Relaxed surfaces of La2Gd4O9 (C2/m)

Miller indices refer to the conventional cell with roughly a = 6.6 Å, b = 11.4 Å, c = 6.0 Å, beta = 90.2°. A slab's termination, or an adsorbate's site, needn't be the most stable one. Unless it was free, the lattice is the bulk crystal's, which may come from another functional.

A (001) slab with OH added as an adsorbate (8 Gd, 1 H, 4 La and 19 O atoms, net moment 1 μB), relaxed in r2SCAN with the first 15 atoms held:
32
Lattice="6.5705 0 0 3.2566 5.7067 0 0 0 25.8975" pbc="T T F"
O 1.197 1.881 6.508
O 7.598 5.599 6.516
O 4.342 3.837 6.888
La 5.512 1.822 7.152
Gd 2.238 0.054 7.274
Gd 8.67 3.783 7.274
O 6.518 0.1 8.728
O 3.176 1.699 8.731
O 6.78 3.78 8.734
La 4.389 3.757 10.113
Gd 1.114 1.853 10.225
Gd 7.668 5.658 10.226
O 5.501 1.841 10.811
O 2.178 3.761 10.839
O 5.484 5.679 10.838
O 1.176 1.821 12.573
O 7.59 5.628 12.564
O 4.417 3.81 12.657
Gd 2.197 3.796 13.202
Gd 5.467 5.685 13.22
La 5.526 1.817 13.274
O 3.34 2.181 14.651
O 9.562 5.484 14.69
O 6.904 3.581 14.789
O 2.399 0.34 15.57
Gd 7.716 2.111 16.225
La 4.52 3.838 16.308
Gd 7.821 5.556 16.272
O 5.571 1.776 16.789
O 2.364 3.738 17.069
O 6.22 4.706 17.809
H 6.549 4.255 18.591

A (001) slab with OH added as an adsorbate (8 Gd, 1 H, 4 La and 19 O atoms, net moment 1 μB), relaxed in r2SCAN with the first 15 atoms held:
32
Lattice="6.5705 0 0 3.2566 5.7067 0 0 0 25.8975" pbc="T T F"
O 1.197 1.881 6.508
O 7.598 5.599 6.516
O 4.342 3.837 6.888
La 5.512 1.822 7.152
Gd 2.238 0.054 7.274
Gd 8.67 3.783 7.274
O 6.518 0.1 8.728
O 3.176 1.699 8.731
O 6.78 3.78 8.734
La 4.389 3.757 10.113
Gd 1.114 1.853 10.225
Gd 7.668 5.658 10.226
O 5.501 1.841 10.811
O 2.178 3.761 10.839
O 5.484 5.679 10.838
O 1.16 1.891 12.612
O 4.328 3.791 12.598
O 7.687 5.582 12.576
Gd 2.211 3.759 13.221
Gd 5.506 5.659 13.204
La 5.451 1.873 13.278
O 0.348 0.238 14.641
O 3.279 1.475 14.736
O 6.312 3.894 14.78
O 2.471 4.059 15.532
Gd 1.174 1.911 16.191
Gd 7.532 5.674 16.246
La 4.635 3.818 16.404
O 5.549 1.698 16.765
O 2.172 0.187 17.095
O 7.521 3.732 17.671
H 7.122 3.662 18.541

A (001) slab (8 Gd, 4 La and 18 O atoms), relaxed in r2SCAN with the first 15 atoms held:
30
Lattice="6.5705 0 0 3.2566 5.7067 0 0 0 25.8975" pbc="T T F"
O 1.197 1.881 6.508
O 7.598 5.599 6.516
O 4.342 3.837 6.888
La 5.512 1.822 7.152
Gd 2.238 0.054 7.274
Gd 8.67 3.783 7.274
O 6.518 0.1 8.728
O 3.176 1.699 8.731
O 6.78 3.78 8.734
La 4.389 3.757 10.113
Gd 1.114 1.853 10.225
Gd 7.668 5.658 10.226
O 5.501 1.841 10.811
O 2.178 3.761 10.839
O 5.484 5.679 10.838
O 1.135 1.846 12.555
O 4.387 3.773 12.583
O 7.653 5.638 12.559
Gd 2.202 3.756 13.172
Gd 5.474 5.66 13.168
La 5.493 1.853 13.282
O 3.106 1.848 14.654
O 6.721 3.903 14.667
O 3.35 5.505 14.667
Gd 1.214 1.837 16.119
Gd 7.654 5.555 16.12
La 4.37 3.789 16.24
O 5.545 1.774 16.511
O 2.286 0.013 16.863
O 8.69 3.731 16.897
